Relaxed structures: I4/mmm Pt2Si(100) on P63/mmc Ru(10-10)

3 cells of Pt2Si(100) on 6 of Ru(10-10), with [01-1] along [2-42-3]; the film is strained by +2.8% and −4.4% in the plane and +1.3% along its normal. The learned potential PET-MAD placed the film on the substrate, for up to three pairs of terminations. DFT then relaxed up to 6 Å on each side of the interface, with the rest of the substrate held and the rest of the film rigid, and the same atoms of each slab alone.

The interface (36 Pt, 60 Ru and 18 Si atoms), relaxed in r2SCAN+rVV10:
114
Lattice="5.3983 4.2669 0 -5.3983 8.5338 0 0 0 35.84" pbc="T T F"
Ru 0.001 3.196 6.988
Ru 2.7 3.196 6.988
Ru -2.698 7.463 6.988
Ru 0.001 7.463 6.988
Ru 2.7 7.463 6.988
Ru 0.001 11.73 6.988
Ru -1.348 5.33 7.65
Ru 1.352 5.33 7.65
Ru 4.051 5.33 7.65
Ru -4.047 9.597 7.65
Ru -1.348 9.597 7.65
Ru 1.352 9.597 7.65
Ru -1.35 3.199 9.173
Ru 1.349 3.199 9.173
Ru 4.048 3.199 9.173
Ru -4.05 7.466 9.173
Ru -1.35 7.466 9.173
Ru 1.349 7.466 9.173
Ru 0 1.065 9.943
Ru -2.699 5.331 9.943
Ru 0 5.331 9.943
Ru 2.699 5.331 9.943
Ru -2.699 9.598 9.943
Ru 0 9.598 9.943
Ru -0.001 3.2 11.527
Ru 2.698 3.2 11.527
Ru -2.7 7.466 11.527
Ru -0.001 7.466 11.527
Ru 2.698 7.466 11.527
Ru -0.001 11.733 11.527
Ru 1.345 1.065 12.29
Ru -1.352 5.326 12.297
Ru 1.35 5.339 12.293
Ru 4.058 5.337 12.302
Ru -1.344 9.602 12.291
Ru 1.35 9.596 12.295
Ru -4.034 7.468 13.848
Ru -1.363 3.18 13.897
Ru 1.368 3.196 13.861
Ru 4.049 3.202 13.869
Ru -1.347 7.471 13.865
Ru 1.37 7.481 13.889
Ru -0.004 1.059 14.639
Ru 0.007 5.323 14.606
Ru 2.7 5.322 14.646
Ru -2.676 9.597 14.619
Ru 0.012 9.598 14.61
Ru -2.693 5.34 14.66
Ru -2.707 7.478 16.135
Ru 0.004 11.717 16.113
Ru 0.005 3.189 16.169
Ru 2.727 3.191 16.171
Ru 0.006 7.469 16.168
Ru 2.695 7.456 16.218
Ru -1.305 5.349 16.844
Ru 1.319 5.322 16.806
Ru -1.344 9.525 16.912
Ru -4.012 9.621 16.879
Ru 4.087 5.281 17.026
Ru 1.292 9.693 16.979
Si -0.898 2.985 18.509
Pt -1.61 7.363 18.644
Pt -0.698 11.374 18.635
Pt 1.455 3.488 18.701
Si 0.616 8.186 18.74
Pt -2.468 4.715 19.033
Pt 2.216 6.306 18.964
Si -2.585 9.804 18.953
Pt 0.378 0.955 19.223
Pt -0.578 4.02 20.834
Pt 0.237 6.896 20.824
Pt 0.976 9.743 20.755
Pt 3.029 2.792 20.888
Si 1.637 4.841 20.861
Si -2.071 6.222 20.858
Pt -3.14 8.431 20.872
Si -0.054 11.975 20.893
Pt 3.894 5.583 21.018
Pt -2.387 4.833 22.83
Si 0.735 8.405 22.811
Pt 0.332 0.564 22.878
Si -1.057 2.715 22.891
Pt 1.232 3.421 22.874
Pt 2.023 6.268 22.882
Pt -1.507 7.63 22.871
Si -2.809 9.825 22.864
Pt -0.564 10.544 22.867
Pt 2.98 2.683 24.858
Pt -0.619 4.105 24.858
Si 1.657 4.839 24.866
Pt 3.933 5.572 24.858
Si -1.942 6.261 24.866
Pt 0.334 6.995 24.858
Pt -3.265 8.417 24.858
Pt 1.181 9.794 24.858
Si -0.142 11.951 24.866
Pt 0.292 0.573 26.821
Pt 1.223 3.417 26.824
Pt -2.376 4.839 26.824
Pt 2.092 6.262 26.821
Pt -1.507 7.684 26.821
Pt -0.576 10.529 26.824
Si -1.042 2.707 26.954
Si 0.758 8.396 26.954
Si -2.841 9.818 26.954
Pt 2.996 2.777 28.809
Pt -0.603 4.199 28.809
Pt 3.919 5.48 28.808
Pt 0.32 6.902 28.808
Pt -3.279 8.324 28.808
Pt 1.196 9.889 28.809
Si 1.659 4.84 28.861
Si -1.94 6.263 28.861
Si -0.14 11.952 28.861

The strained slab of I4/mmm Pt2Si(100) alone (36 Pt and 18 Si atoms), relaxed in r2SCAN+rVV10:
54
Lattice="5.3983 4.2669 0 -5.3983 8.5338 0 0 0 23.04" pbc="T T F"
Si -0.99 2.709 6.472
Si 0.81 8.4 6.472
Si -2.79 9.821 6.472
Pt 0.344 0.667 6.57
Pt 1.274 3.328 6.57
Pt -2.324 4.751 6.57
Pt 2.144 6.358 6.57
Pt -1.455 7.781 6.57
Pt -0.525 10.441 6.57
Si 1.709 4.843 8.441
Si -1.89 6.265 8.441
Si -0.091 11.954 8.442
Pt 3.057 2.701 8.541
Pt -0.542 4.123 8.54
Pt 3.96 5.562 8.54
Pt 0.361 6.984 8.54
Pt -3.238 8.406 8.54
Pt 1.257 9.813 8.54
Pt 0.33 0.559 10.511
Si -0.99 2.709 10.52
Pt 1.288 3.437 10.511
Pt -2.311 4.859 10.511
Pt 2.13 6.248 10.511
Pt -1.469 7.67 10.511
Si 0.809 8.398 10.52
Si -2.79 9.82 10.52
Pt -0.511 10.548 10.511
Pt 3.032 2.686 12.509
Pt -0.567 4.108 12.509
Si 1.709 4.842 12.517
Pt 3.985 5.576 12.509
Si -1.89 6.265 12.517
Pt 0.386 6.998 12.509
Pt -3.213 8.42 12.509
Pt 1.232 9.797 12.509
Si -0.09 11.954 12.517
Pt 0.344 0.576 14.472
Pt 1.275 3.42 14.475
Pt -2.324 4.843 14.475
Pt 2.143 6.265 14.472
Pt -1.456 7.688 14.472
Pt -0.525 10.532 14.475
Si -0.99 2.71 14.605
Si 0.809 8.399 14.605
Si -2.79 9.822 14.605
Pt 3.047 2.78 16.46
Pt -0.552 4.202 16.46
Si 1.711 4.844 16.512
Pt 3.971 5.483 16.459
Si -1.888 6.266 16.512
Pt 0.372 6.905 16.459
Pt -3.227 8.328 16.459
Pt 1.248 9.892 16.46
Si -0.088 11.955 16.512
